Relaxed structures from a DFT study of B on C's site next to N on C's site in C (Fd-3m)

They can include metastable forms and reference structures, such as a clean host or a free molecule. Learned potentials proposed many of the starting structures, and made any amorphous part.

A periodic cell (BC254N), relaxed in HSE06:
256
Lattice="-7.0913 7.0913 7.0913 7.0913 -7.0913 7.0913 7.0913 7.0913 -7.0913" pbc="T T T"
C 6.204 6.205 -6.205
C 7.09 5.319 -5.318
C 5.318 7.091 -5.318
C 6.204 4.432 -4.432
C 4.432 6.205 -4.432
C 3.545 3.546 -3.545
C 7.09 3.545 -3.545
C 5.318 5.318 -3.545
C 3.546 7.092 -3.545
C 2.659 2.659 -2.659
C 6.204 2.658 -2.659
C 4.432 4.432 -2.658
C 7.977 4.431 -2.66
C 2.661 6.207 -2.659
C 6.205 6.204 -2.659
C 4.432 7.978 -2.659
C 2.659 9.75 -2.659
C 3.545 1.773 -1.772
C 7.091 1.772 -1.773
C 10.63 1.763 -1.764
C 1.774 3.547 -1.771
C 5.318 3.545 -1.773
C 8.867 3.546 -1.776
C 3.546 5.32 -1.771
C 7.091 5.317 -1.773
C 1.773 7.092 -1.772
C 5.318 7.091 -1.772
C 3.545 8.864 -1.773
C 2.658 0.887 -0.886
C 6.204 0.886 -0.886
C 9.743 0.887 -0.879
C 0.89 2.659 -0.882
C 4.432 2.659 -0.886
C 7.979 2.657 -0.887
C 2.66 4.433 -0.885
C 6.205 4.429 -0.889
C 0.887 6.207 -0.885
C 4.433 6.206 -0.884
C 2.659 7.979 -0.886
C 0.886 9.751 -0.886
C 3.545 0.001 0
C 7.09 -0.001 0.001
C 10.635 -0.001 0.002
C 1.775 1.774 0.003
C 5.318 1.773 0
C 8.86 1.771 0.004
C 0.001 3.547 0.002
C 3.546 3.546 0.001
C 7.092 3.545 -0.001
C 1.773 5.32 0.002
C 5.32 5.315 -0.003
C 0 7.092 0.001
C 3.544 7.095 0.004
C 1.771 8.863 -0.001
C 2.657 -0.884 0.885
C 6.203 -0.887 0.887
C 9.749 -0.888 0.888
C 0.886 0.887 0.886
C 4.431 0.887 0.887
C 7.975 0.886 0.889
C 11.522 0.886 0.887
C -0.887 2.659 0.887
C 2.66 2.659 0.888
C 6.205 2.659 0.886
C 9.75 2.658 0.887
C 0.887 4.433 0.888
C 4.432 4.431 0.886
C 7.978 4.43 0.886
C -0.887 6.207 0.889
C 2.66 6.206 0.889
C 6.204 6.197 0.879
C 0.886 7.979 0.887
C 4.44 7.98 0.891
C -0.887 9.75 0.887
C 2.655 9.755 0.883
C 0.884 11.525 0.885
C 3.544 -1.769 1.772
C 10.636 -1.774 1.774
C 1.772 0.001 1.773
C 5.318 0.001 1.773
C 8.862 -0.001 1.774
C -0.001 1.773 1.773
C 3.546 1.773 1.774
C 7.09 1.772 1.774
C 10.636 1.772 1.773
C -1.773 3.546 1.773
C 1.773 3.546 1.774
C 5.319 3.546 1.773
C 8.864 3.545 1.773
C 0.001 5.32 1.774
C 3.547 5.319 1.775
C 7.092 5.316 1.772
C -1.773 7.092 1.774
C 1.776 7.095 1.772
C 5.328 7.083 1.767
C -0.001 8.864 1.773
C 3.539 8.873 1.767
C -1.774 10.636 1.774
C 1.768 10.638 1.772
C 6.201 -2.664 2.668
C 9.751 -2.659 2.66
C 0.886 -0.886 2.659
C 4.432 -0.885 2.66
C 7.976 -0.888 2.661
C -0.887 0.886 2.659
C 2.659 0.887 2.66
C 6.204 0.887 2.66
C 9.75 0.886 2.66
C -2.659 2.659 2.66
C 0.886 2.659 2.66
C 4.432 2.659 2.66
C 7.977 2.659 2.66
C -0.886 4.432 2.66
C 2.658 4.431 2.66
C 6.205 4.432 2.659
C -2.66 6.205 2.66
C 0.887 6.206 2.661
C 4.432 6.205 2.66
C -0.887 7.978 2.66
C 2.663 7.981 2.668
C -2.66 9.75 2.66
C 0.884 9.75 2.66
C 1.771 -1.772 3.547
C 5.318 -1.772 3.546
C 8.867 -1.77 3.548
C 0 0 3.546
C 3.545 0.001 3.546
C 7.091 0 3.547
C -1.773 1.772 3.546
C 1.772 1.773 3.546
C 5.318 1.773 3.546
C 8.863 1.773 3.546
C -3.545 3.545 3.545
C -0.001 3.544 3.546
C 3.545 3.546 3.547
C 7.091 3.546 3.546
C -1.773 5.318 3.546
C 1.769 5.315 3.548
C 5.318 5.319 3.546
C -3.546 7.091 3.546
C 0 7.091 3.547
C -1.774 8.864 3.546
C 1.771 8.864 3.546
C 7.099 -3.54 3.556
C 3.539 7.083 3.556
C 4.44 -2.664 4.43
C 7.984 -2.652 4.432
C 2.659 -0.887 4.431
C 6.206 -0.886 4.434
C 0.886 0.886 4.432
C 4.432 0.887 4.432
C 7.978 0.887 4.433
C -0.887 2.658 4.432
C 2.658 2.659 4.433
C 6.205 2.66 4.433
C -2.66 4.432 4.432
C 0.883 4.429 4.433
C 4.431 4.432 4.433
C 7.977 4.432 4.432
C -4.433 6.205 4.432
C -0.887 6.204 4.433
C 2.651 6.198 4.432
C 6.203 6.207 4.431
C -2.66 7.977 4.433
C 0.885 7.976 4.434
C 2.663 9.742 4.43
C 6.223 -4.403 4.451
C 4.403 7.959 4.451
C 7.094 -5.311 5.322
C 5.328 -3.54 5.327
C 3.544 -1.776 5.315
C 7.093 -1.771 5.321
C 1.773 -0.001 5.318
C 5.318 0 5.319
C -0.001 1.772 5.319
C 3.546 1.772 5.318
C 7.091 1.773 5.319
C -1.774 3.545 5.318
C 1.77 3.545 5.32
C 5.318 3.546 5.319
C 8.863 3.546 5.318
C -3.547 5.319 5.318
C -0.002 5.317 5.319
C 3.544 5.316 5.32
C 7.089 5.32 5.317
C -1.773 7.091 5.319
C 1.77 7.089 5.321
C 5.31 7.088 5.322
C 6.203 -6.203 6.203
C 4.432 -4.433 6.205
C 2.66 -2.661 6.204
C 6.204 -2.652 6.213
C 0.887 -0.888 6.203
C 4.433 -0.888 6.204
C -0.885 0.885 6.205
C 2.661 0.886 6.203
C 6.205 0.887 6.206
C -2.66 2.659 6.204
C 0.885 2.657 6.207
C 4.432 2.659 6.205
C -4.434 4.434 6.203
C -0.888 4.431 6.205
C 2.658 4.43 6.206
C 6.204 4.432 6.205
C -2.661 6.205 6.205
C 0.884 6.204 6.207
C 4.432 6.201 6.209
C 7.089 -7.09 7.09
C 5.318 -5.319 7.091
C 3.547 -3.547 7.092
C 1.773 -1.774 7.09
C 5.32 -1.77 7.095
C 0.002 -0.002 7.089
C 3.546 -0.001 7.09
C -1.773 1.772 7.09
C 1.776 1.771 7.088
C 5.318 1.773 7.092
C -3.548 3.547 7.087
C -0.004 3.546 7.095
C 3.545 3.545 7.092
C 7.09 3.546 7.091
C -5.321 5.32 7.09
C -1.773 5.319 7.091
C 1.771 5.317 7.093
C 5.317 5.316 7.094
C 4.432 -2.659 7.979
C 2.66 -0.888 7.977
C 0.893 0.887 7.971
C 4.432 0.886 7.978
C -0.89 2.651 7.983
C 2.659 2.658 7.978
C -2.665 4.435 7.975
C 0.885 4.43 7.98
C 4.432 4.431 7.979
C 3.546 -1.774 8.864
C 1.774 -0.001 8.863
C 0.008 1.763 8.858
C 3.545 1.772 8.864
C 1.772 3.544 8.866
C -1.782 3.551 8.859
C -0.004 5.315 8.864
C -0.868 0.868 9.722
N -2.687 2.687 9.723
C -4.436 4.435 9.746
C 2.66 -2.661 9.751
C 0.89 -0.891 9.751
C 2.659 0.886 9.751
C 0.886 2.658 9.752
C 1.775 -1.775 10.636
C 0.002 -0.003 10.63
B -1.769 1.768 10.642
C 1.772 1.773 10.637
C -3.552 3.551 10.628
C 0.883 0.888 11.522
C 1.771 0.002 12.408
C 0.884 -0.885 13.295

A periodic cell (BC254N, charge -1, net moment 1 μB), relaxed in HSE06:
256
Lattice="-7.0913 7.0913 7.0913 7.0913 -7.0913 7.0913 7.0913 7.0913 -7.0913" pbc="T T T"
C 6.206 6.208 -6.203
C 7.091 5.32 -5.317
C 5.322 7.096 -5.317
C 6.203 4.433 -4.431
C 4.432 6.207 -4.432
C 7.976 6.205 -4.431
C 7.089 3.545 -3.545
C 5.316 5.319 -3.544
C 8.861 5.318 -3.547
C 6.203 2.659 -2.659
C 9.749 2.659 -2.661
C 4.428 4.432 -2.658
C 7.975 4.431 -2.659
C 6.202 6.204 -2.658
C 4.431 7.977 -2.659
C 3.545 1.773 -1.772
C 7.092 1.773 -1.773
C 10.637 1.774 -1.773
C 5.315 3.545 -1.771
C 8.862 3.545 -1.773
C 3.539 5.318 -1.771
C 7.089 5.317 -1.771
C 5.315 7.089 -1.771
C 3.544 8.864 -1.773
C 1.773 10.638 -1.773
C 2.658 0.891 -0.882
C 9.751 0.887 -0.887
C 0.888 2.671 -0.886
C 4.427 2.66 -0.882
C 7.976 2.66 -0.886
C 2.647 4.43 -0.886
C 6.202 4.431 -0.885
C 9.748 4.432 -0.887
C 4.426 6.202 -0.885
C 7.976 6.2 -0.881
C 2.655 7.978 -0.889
C 6.202 7.974 -0.883
C 4.431 9.75 -0.887
C 0.886 9.753 -0.887
C 0.002 0.004 0.002
C 3.548 -0.001 0
C 10.641 0.004 0.001
C 1.774 1.781 0.01
C 5.319 1.77 0
C 8.864 1.774 -0.001
C 3.537 3.545 0.01
C 7.09 3.546 0.001
C 1.73 5.324 -0.033
C 5.314 5.316 0.002
C 8.862 5.317 0.002
C 3.533 7.081 0
C 7.088 7.088 0.003
C 1.77 8.864 0
C 5.314 8.86 0.001
C 0.001 10.639 0.002
C 3.544 10.636 -0.001
N 0.785 4.533 0.715
C 2.659 -0.886 0.886
C 9.752 -0.884 0.886
C 0.888 0.891 0.889
C 4.444 0.874 0.889
C 7.978 0.887 0.885
C 11.528 0.893 0.887
C 2.676 2.642 0.914
C -0.872 2.682 0.89
C 6.205 2.659 0.886
C 9.75 2.66 0.886
C 4.427 4.43 0.889
C 7.977 4.432 0.888
C 2.636 6.19 0.89
C 6.201 6.203 0.888
C 0.882 7.978 0.884
C 4.425 7.972 0.887
C -0.887 9.752 0.887
C 2.658 9.75 0.886
C 0.886 11.524 0.888
B -0.009 5.327 1.734
C 10.637 -1.771 1.773
C 1.774 -0.001 1.775
C 5.325 -0.007 1.771
C 8.864 0.001 1.771
C 0.012 1.783 1.776
C 3.568 1.751 1.775
C 7.092 1.774 1.771
C 10.635 1.772 1.773
C -1.776 3.543 1.779
C 5.319 3.544 1.775
C 8.864 3.547 1.772
C 3.535 5.307 1.776
C 7.09 5.319 1.774
C 1.775 7.094 1.779
C 5.314 7.088 1.774
C -0.002 8.863 1.772
C 3.546 8.865 1.773
C -1.774 10.638 1.774
C 1.771 10.637 1.772
C 1.91 3.408 1.918
C 9.75 -2.658 2.658
C 4.432 -0.889 2.657
C 7.977 -0.886 2.656
C -0.883 0.891 2.659
C 2.663 0.877 2.665
C 6.207 0.886 2.657
C 9.749 0.887 2.657
C 0.907 2.642 2.684
C 4.441 2.655 2.665
C 7.978 2.662 2.657
C 11.519 2.655 2.656
C -0.895 4.403 2.666
C 2.676 4.411 2.684
C 6.205 4.433 2.66
C -2.657 6.206 2.656
C 0.915 6.213 2.666
C 4.427 6.201 2.659
C -0.887 7.975 2.656
C 2.663 7.981 2.656
C 6.202 7.977 2.659
C 0.885 9.75 2.659
C 2.656 11.523 2.657
C 10.636 -3.545 3.545
C 5.315 -1.772 3.54
C 8.863 -1.771 3.542
C 0 -0.001 3.549
C 3.546 -0.005 3.547
C 7.091 0.003 3.54
C 10.636 0.001 3.545
C -1.772 1.772 3.547
C 5.323 1.772 3.547
C 8.863 1.777 3.541
C -3.545 3.546 3.545
C 0 3.536 3.55
C 7.092 3.549 3.545
C -1.769 5.309 3.541
C 1.782 5.318 3.55
C 5.319 5.318 3.549
C -3.545 7.091 3.544
C 0.009 7.088 3.541
C 3.546 7.09 3.547
C -1.772 8.863 3.544
C 1.772 8.864 3.545
C 3.541 10.637 3.541
C 1.773 1.75 3.57
C 3.568 3.545 3.57
C 6.202 -4.429 4.429
C 9.749 -4.431 4.431
C 4.423 -2.658 4.424
C 7.974 -2.656 4.426
C 2.655 -0.89 4.432
C 6.199 -0.881 4.422
C 9.747 -0.884 4.429
C 0.887 0.872 4.447
C 4.431 0.887 4.431
C 7.976 0.895 4.424
C -0.882 2.653 4.437
C 2.664 2.654 4.444
C 6.208 2.664 4.432
C 9.75 2.661 4.431
C -2.66 4.433 4.432
C 0.888 4.43 4.43
C 4.446 4.431 4.447
C 7.978 4.434 4.432
C -4.432 6.207 4.433
C -0.883 6.201 4.425
C 2.665 6.2 4.437
C 6.205 6.207 4.433
C -2.659 7.977 4.431
C 0.885 7.978 4.432
C 4.432 7.978 4.432
C 7.091 -5.312 5.32
C 5.307 -3.541 5.305
C 8.862 -3.544 5.314
C 3.537 -1.772 5.312
C 7.082 -1.764 5.302
C 1.77 -0.008 5.326
C 5.314 0.004 5.314
C 8.859 0.011 5.305
C -0.002 1.766 5.325
C 3.546 1.772 5.324
C 7.09 1.781 5.312
C -1.772 3.543 5.318
C 1.773 3.545 5.321
C 5.326 3.549 5.326
C -3.546 5.318 5.319
C 0.001 5.317 5.315
C 3.552 5.32 5.325
C 7.093 5.321 5.32
C -5.318 7.094 5.321
C -1.771 7.089 5.315
C 1.775 7.09 5.318
C 5.32 7.095 5.32
C 6.207 -6.199 6.206
C 4.432 -4.428 6.203
C 6.181 -2.649 6.179
C 4.419 -0.884 6.195
C 7.967 -0.863 6.179
C 2.656 0.885 6.208
C 6.202 0.9 6.195
C 0.885 2.658 6.207
C 4.433 2.662 6.208
C -4.433 4.433 6.205
C -0.886 4.431 6.203
C 2.66 4.433 6.207
C 6.209 4.434 6.21
C -6.204 6.208 6.206
C -2.659 6.204 6.203
C 0.887 6.204 6.203
C 4.436 6.207 6.209
C -0.886 7.977 6.203
C 5.328 -5.306 7.091
C 3.545 -3.543 7.091
C 7.085 -3.503 7.058
C 5.301 -1.757 7.078
C 3.54 0.003 7.091
C 7.075 0.017 7.078
C 1.77 1.773 7.093
C 5.315 1.778 7.091
C -0.002 3.545 7.091
C 3.545 3.548 7.093
C -5.319 5.319 7.092
C -1.772 5.317 7.089
C 1.774 5.32 7.091
C 5.321 5.321 7.094
C 0.001 7.09 7.089
C 6.164 -0.846 7.947
C 4.431 -2.656 7.976
C 2.657 -0.886 7.978
C 0.884 0.886 7.979
C 4.42 0.898 7.979
C -0.889 2.657 7.977
C 2.655 2.663 7.979
C -2.66 4.432 7.976
C 0.886 4.432 7.977
C 4.433 4.434 7.979
C -0.883 6.201 7.976
C 3.546 -1.772 8.863
C 1.771 0 8.865
C 5.304 0.014 8.852
C -0.002 1.772 8.864
C 3.539 1.779 8.863
C -1.774 3.546 8.862
C 1.771 3.548 8.863
C -3.547 5.318 8.862
C 0.001 5.317 8.862
C -2.66 2.66 9.748
C 0.884 2.66 9.75
C -0.888 4.432 9.747
C 2.66 -2.658 9.75
C 0.886 -0.885 9.752
C 2.658 0.888 9.751
C 4.43 2.66 9.751
C 1.773 -1.771 10.637
C -0.001 0.002 10.638
C -1.774 1.773 10.636
C 1.772 1.774 10.637
C -0.002 3.547 10.634
C 0.886 0.89 11.525

A periodic cell (BC254N), relaxed in DD-r2SCAN (17.3% exact exchange):
256
Lattice="-7.0913 7.0913 7.0913 7.0913 -7.0913 7.0913 7.0913 7.0913 -7.0913" pbc="T T T"
C 7.089 5.319 -5.319
C 5.317 7.091 -5.318
C 6.203 4.432 -4.432
C 4.431 6.205 -4.432
C 3.544 3.546 -3.545
C 7.089 3.546 -3.545
C 5.317 5.319 -3.545
C 3.545 7.092 -3.545
C 2.658 2.66 -2.659
C 6.203 2.659 -2.659
C 4.431 4.433 -2.658
C 7.976 4.432 -2.66
C 2.66 6.207 -2.659
C 6.204 6.205 -2.659
C 4.432 7.978 -2.659
C 2.658 9.751 -2.659
C 3.544 1.773 -1.772
C 7.09 1.772 -1.773
C 10.63 1.763 -1.764
C 1.773 3.547 -1.771
C 5.317 3.545 -1.773
C 8.866 3.547 -1.776
C 3.545 5.32 -1.771
C 7.091 5.318 -1.773
C 1.772 7.092 -1.772
C 5.318 7.092 -1.772
C 3.544 8.864 -1.773
C 2.657 0.887 -0.886
C 6.203 0.886 -0.886
C 9.742 0.887 -0.879
C 0.889 2.659 -0.882
C 4.431 2.659 -0.886
C 7.978 2.657 -0.887
C 2.659 4.433 -0.885
C 6.204 4.43 -0.889
C 0.886 6.207 -0.885
C 4.433 6.206 -0.885
C 2.658 7.979 -0.886
C 3.544 0.001 0
C 7.089 0 0.001
C 10.634 -0.001 0.002
C 1.774 1.774 0.003
C 5.317 1.773 0
C 8.86 1.771 0.004
C 0 3.547 0.002
C 3.545 3.546 0.001
C 7.091 3.545 -0.001
C 1.773 5.32 0.001
C 5.319 5.315 -0.003
C -0.001 7.092 0.001
C 3.544 7.095 0.003
C 1.77 8.864 -0.001
C 2.656 -0.884 0.885
C 6.203 -0.886 0.887
C 9.748 -0.887 0.888
C 13.294 -0.886 0.886
C 0.885 0.887 0.886
C 4.431 0.887 0.887
C 7.974 0.886 0.889
C 11.522 0.886 0.887
C -0.887 2.66 0.887
C 2.659 2.659 0.888
C 6.204 2.659 0.886
C 9.749 2.659 0.887
C 0.886 4.433 0.888
C 4.431 4.432 0.886
C 7.977 4.431 0.886
C -0.887 6.207 0.889
C 2.66 6.206 0.888
C 6.203 6.198 0.88
C 0.885 7.979 0.887
C 4.439 7.981 0.891
C 2.655 9.756 0.883
C 0.883 11.525 0.885
C 3.543 -1.769 1.772
C 10.635 -1.773 1.774
C 1.771 0.001 1.773
C 5.317 0.001 1.773
C 8.861 -0.001 1.774
C -0.001 1.773 1.773
C 3.545 1.774 1.774
C 7.089 1.773 1.774
C 10.636 1.772 1.773
C -1.773 3.546 1.773
C 1.772 3.546 1.774
C 5.318 3.546 1.773
C 8.864 3.545 1.773
C 0 5.32 1.774
C 3.546 5.319 1.775
C 7.091 5.317 1.772
C -1.774 7.092 1.774
C 1.775 7.095 1.772
C 5.327 7.083 1.767
C -0.002 8.864 1.773
C 3.537 8.872 1.766
C -1.775 10.636 1.774
C 1.767 10.638 1.772
C 2.655 -2.656 2.655
C 6.201 -2.663 2.668
C 9.75 -2.659 2.66
C 0.885 -0.886 2.659
C 4.431 -0.885 2.66
C 7.975 -0.888 2.661
C -0.887 0.886 2.659
C 2.658 0.887 2.659
C 6.203 0.887 2.66
C 9.749 0.886 2.66
C -2.66 2.659 2.66
C 0.885 2.659 2.66
C 4.431 2.659 2.66
C 7.976 2.659 2.66
C -0.887 4.433 2.66
C 2.658 4.432 2.66
C 6.204 4.432 2.659
C -2.66 6.205 2.66
C 0.887 6.206 2.661
C 4.432 6.205 2.66
C -0.888 7.978 2.66
C 2.662 7.981 2.668
C -2.661 9.75 2.66
C 0.883 9.751 2.66
C 3.537 -3.539 3.538
C 1.77 -1.772 3.547
C 5.317 -1.771 3.546
C 8.866 -1.769 3.548
C -0.001 0 3.546
C 3.544 0.001 3.546
C 7.09 0 3.546
C -1.774 1.773 3.546
C 1.771 1.773 3.546
C 5.317 1.773 3.546
C 8.863 1.773 3.546
C -3.546 3.545 3.545
C -0.002 3.545 3.546
C 3.544 3.546 3.547
C 7.09 3.546 3.546
C -1.774 5.319 3.546
C 1.768 5.315 3.548
C 5.317 5.319 3.546
C -3.547 7.091 3.546
C -0.001 7.092 3.546
C -1.774 8.864 3.546
C 1.77 8.864 3.546
C 7.098 -3.54 3.556
C 3.539 7.083 3.556
C 4.439 -2.663 4.43
C 7.984 -2.652 4.432
C 2.658 -0.886 4.431
C 6.205 -0.886 4.434
C 0.885 0.886 4.432
C 4.432 0.887 4.432
C 7.977 0.887 4.433
C -0.888 2.659 4.432
C 2.658 2.659 4.433
C 6.204 2.66 4.433
C -2.661 4.432 4.432
C 0.883 4.43 4.433
C 4.43 4.432 4.433
C 7.976 4.433 4.432
C -0.888 6.205 4.433
C 2.651 6.198 4.432
C 6.202 6.208 4.431
C -2.661 7.978 4.433
C 0.884 7.976 4.434
C 2.662 9.742 4.43
C 6.222 -4.404 4.451
C 4.403 7.96 4.451
C 7.093 -5.311 5.322
C 5.327 -3.54 5.327
C 3.544 -1.776 5.315
C 7.092 -1.77 5.321
C 1.772 0 5.318
C 5.318 0 5.319
C -0.002 1.772 5.319
C 3.545 1.773 5.318
C 7.09 1.773 5.319
C -1.774 3.546 5.318
C 1.77 3.545 5.32
C 5.317 3.546 5.319
C 8.862 3.546 5.318
C -3.547 5.319 5.318
C -0.002 5.318 5.319
C 3.543 5.317 5.32
C 7.088 5.32 5.317
C -1.774 7.091 5.319
C 1.769 7.089 5.321
C 5.31 7.088 5.322
C 6.202 -6.203 6.203
C 4.432 -4.433 6.205
C 2.66 -2.661 6.204
C 6.203 -2.652 6.212
C 0.886 -0.887 6.203
C 4.433 -0.888 6.204
C -0.886 0.885 6.205
C 2.66 0.886 6.203
C 6.204 0.887 6.206
C -2.66 2.659 6.204
C 0.884 2.657 6.207
C 4.431 2.659 6.205
C 7.976 2.66 6.205
C -4.435 4.434 6.203
C -0.889 4.432 6.205
C 2.657 4.431 6.206
C 6.203 4.433 6.205
C -2.662 6.205 6.205
C 0.883 6.204 6.206
C 4.431 6.201 6.209
C 7.088 -7.09 7.09
C 5.317 -5.319 7.091
C 3.546 -3.547 7.091
C 1.773 -1.774 7.09
C 5.319 -1.769 7.095
C 0.001 -0.002 7.089
C 3.545 -0.001 7.09
C -1.774 1.773 7.09
C 1.775 1.771 7.088
C 5.317 1.773 7.091
C -3.548 3.547 7.087
C -0.005 3.547 7.095
C 3.544 3.545 7.092
C 7.089 3.546 7.091
C -5.321 5.32 7.09
C -1.773 5.32 7.09
C 1.77 5.317 7.093
C 5.316 5.316 7.094
C 4.431 -2.659 7.979
C 2.659 -0.887 7.977
C 0.892 0.887 7.971
C 4.431 0.886 7.978
C -0.89 2.651 7.982
C 2.659 2.659 7.978
C 6.203 2.659 7.978
C -2.665 4.436 7.975
C 0.884 4.43 7.98
C 4.431 4.431 7.979
C 3.545 -1.773 8.864
C 1.773 -0.001 8.863
C 0.007 1.763 8.859
C 3.544 1.772 8.864
C 1.771 3.544 8.866
C -1.782 3.553 8.857
C -0.005 5.315 8.864
C -0.87 0.868 9.723
N -2.688 2.686 9.724
C 2.659 -2.66 9.751
C 0.889 -0.89 9.751
C 2.658 0.886 9.751
C 0.885 2.659 9.752
C 1.774 -1.775 10.636
C 0.002 -0.003 10.63
B -1.768 1.767 10.643
C 1.771 1.773 10.637
C 2.657 -0.886 11.523
C 0.883 0.888 11.522
C 1.77 0.002 12.408
C 0.883 -0.885 13.295
